Relaxed surfaces of BeCd3S4 (P-43m)

Miller indices refer to the conventional cell with roughly a = 5.6 Å. A slab's termination, or an adsorbate's site, needn't be the most stable one. Unless it was free, the lattice is the bulk crystal's, which may come from another functional.

A (110) slab (3 Be, 9 Cd and 12 S atoms), relaxed in r2SCAN+rVV10 with the first 8 atoms held:
24
Lattice="5.5922 0 0 0 7.9086 0 0 0 24.491" pbc="T T F"
Cd 0 0 11.144
S 4.353 2.202 11.144
Be 0 3.954 11.144
S 4.353 5.706 11.144
S 1.239 3.954 12.896
Cd 2.796 1.977 13.121
Cd 2.796 5.931 13.121
S 1.239 0 13.347
S 4.332 1.712 7.042
S 4.332 6.196 7.042
Cd 5.249 3.954 7.553
Be 5.268 0 7.661
S 1.27 0 8.963
Cd 2.848 1.985 9.069
Cd 2.848 5.923 9.069
S 1.295 3.954 9.435
Be 5.586 0 15.142
S 4.373 1.77 15.092
S 4.373 6.138 15.092
Cd 0.085 3.954 15.192
Cd 2.474 1.883 16.666
Cd 2.474 6.026 16.666
S 0.95 0 16.992
S 1.385 3.954 17.352

A (100) slab (3 Be, 9 Cd and 12 S atoms), relaxed in r2SCAN+rVV10:
24
Lattice="5.5922 0 0 0 5.5922 0 0 0 31.1567" pbc="T T F"
Cd 2.796 0 8.327
S 4.608 1.412 8.684
S 0.984 4.18 8.684
Cd 2.796 2.796 9.921
Be 0 0 9.981
S 1.288 1.215 11.227
S 4.305 4.377 11.227
Cd 0 2.796 12.722
Cd 2.796 0 12.847
S 4.379 1.262 14.34
S 1.213 4.33 14.34
Be 0 0 15.578
Cd 2.796 2.796 15.578
S 1.262 1.213 16.817
S 4.33 4.379 16.817
Cd 0 2.796 18.31
Cd 2.796 0 18.434
S 4.377 1.288 19.929
S 1.215 4.305 19.929
Be 0 0 21.176
Cd 2.796 2.796 21.236
S 1.412 0.984 22.473
S 4.18 4.608 22.473
Cd 0 2.796 22.83

A (210) slab (5 Be, 15 Cd and 20 S atoms), relaxed in r2SCAN+rVV10 with the first 17 atoms held:
40
Lattice="5.5922 0 0 0 12.5046 0 0 0 28.1351" pbc="T T F"
S 4.353 11.666 11.495
S 1.239 5.556 11.78
Cd 0 1.25 12.192
Cd 2.796 7.503 12.192
S 1.239 9.45 12.603
S 4.353 3.34 12.888
Be 0 5.002 13.442
Cd 2.796 11.254 13.442
S 4.353 6.664 13.996
S 1.239 0.554 14.281
Cd 2.796 2.501 14.693
Cd 0 8.753 14.693
S 1.239 4.448 15.104
S 4.353 10.843 15.389
Be 0 0 15.943
Cd 2.796 6.252 15.943
S 4.353 1.662 16.497
S 4.04 1.074 7.854
Cd 5.432 11.756 8.324
S 4.217 4.261 8.845
Be 5.098 2.457 8.941
S 1.336 10.24 9.264
Cd 2.657 12.351 9.737
Cd 5.199 6.201 10.003
S 1.175 1.944 10.067
S 4.235 8.41 10.285
Cd 2.79 3.788 10.876
Be 0.006 9.858 10.928
S 1.263 8.073 16.826
Cd 0.009 3.742 17.243
Cd 2.771 10.189 17.222
S 0.998 11.877 17.679
S 4.305 5.855 17.946
Cd 2.44 1.288 18.016
Be 5.502 7.618 18.458
S 4.515 9.422 18.985
S 1.283 3.015 19.313
Cd 2.331 5.185 19.314
Cd 2.67 8.359 19.916
S 0.843 6.949 20.289

A (331) slab (8 Be, 24 Cd and 32 S atoms), relaxed in r2SCAN+rVV10 with the first 26 atoms held:
64
Lattice="7.9086 0 0 3.9543 17.2365 0 0 0 23.9372" pbc="T T F"
S 2.202 3.33 10.048
S 5.706 3.33 10.048
S 3.954 11.587 10.194
Be 3.954 4.536 10.332
Cd 7.909 4.536 10.332
Cd 5.931 13.154 10.332
Cd 9.886 13.154 10.332
S 7.909 17.133 11.039
S 2.202 8.773 11.331
S 5.706 8.773 11.331
S 3.954 17.03 11.477
Cd 1.977 1.361 11.615
Cd 5.931 1.361 11.615
Be 3.954 9.979 11.615
Cd 7.909 9.979 11.615
S 3.954 5.34 12.322
S 5.706 14.216 12.614
S 10.111 14.216 12.614
S 7.909 5.236 12.76
Cd 1.977 6.804 12.898
Cd 5.931 6.804 12.898
Be 3.954 15.422 12.898
Cd 7.909 15.422 12.898
S 3.954 10.783 13.605
S 1.752 2.423 13.897
S 6.157 2.423 13.897
S 7.909 0.934 7.207
S 3.954 0.376 7.403
S 6.206 9.624 7.4
S 9.611 9.624 7.4
Cd 3.954 10.366 7.987
Cd 2.083 1.737 8.119
Cd 5.825 1.737 8.119
Be 7.909 10.374 8.206
S 7.909 6.195 8.563
S 6.139 14.963 8.68
S 9.679 14.963 8.68
Be 7.909 16.025 8.745
Cd 3.954 16.158 8.744
S 3.954 6.017 8.896
Cd 2.012 7.561 8.857
Cd 5.897 7.561 8.857
S 7.909 11.67 9.841
S 7.909 10.684 14.109
Be 7.909 3.613 14.215
Cd 3.954 3.674 14.186
Cd 5.916 12.284 14.217
Cd 9.901 12.284 14.217
Cd 1.968 0.27 14.961
Cd 5.94 0.27 14.961
Cd 3.954 8.827 14.98
Be 7.909 8.909 15.002
S 3.954 16.064 14.96
S 6.187 7.869 15.423
S 9.63 7.869 15.423
S 7.909 16.155 15.554
Cd 1.872 5.525 16.243
Cd 6.037 5.525 16.243
S 7.909 4 16.285
Be 7.909 14.205 16.285
Cd 3.954 14.028 16.416
S 6.221 13.128 16.64
S 9.596 13.128 16.64
S 3.954 4.373 16.666
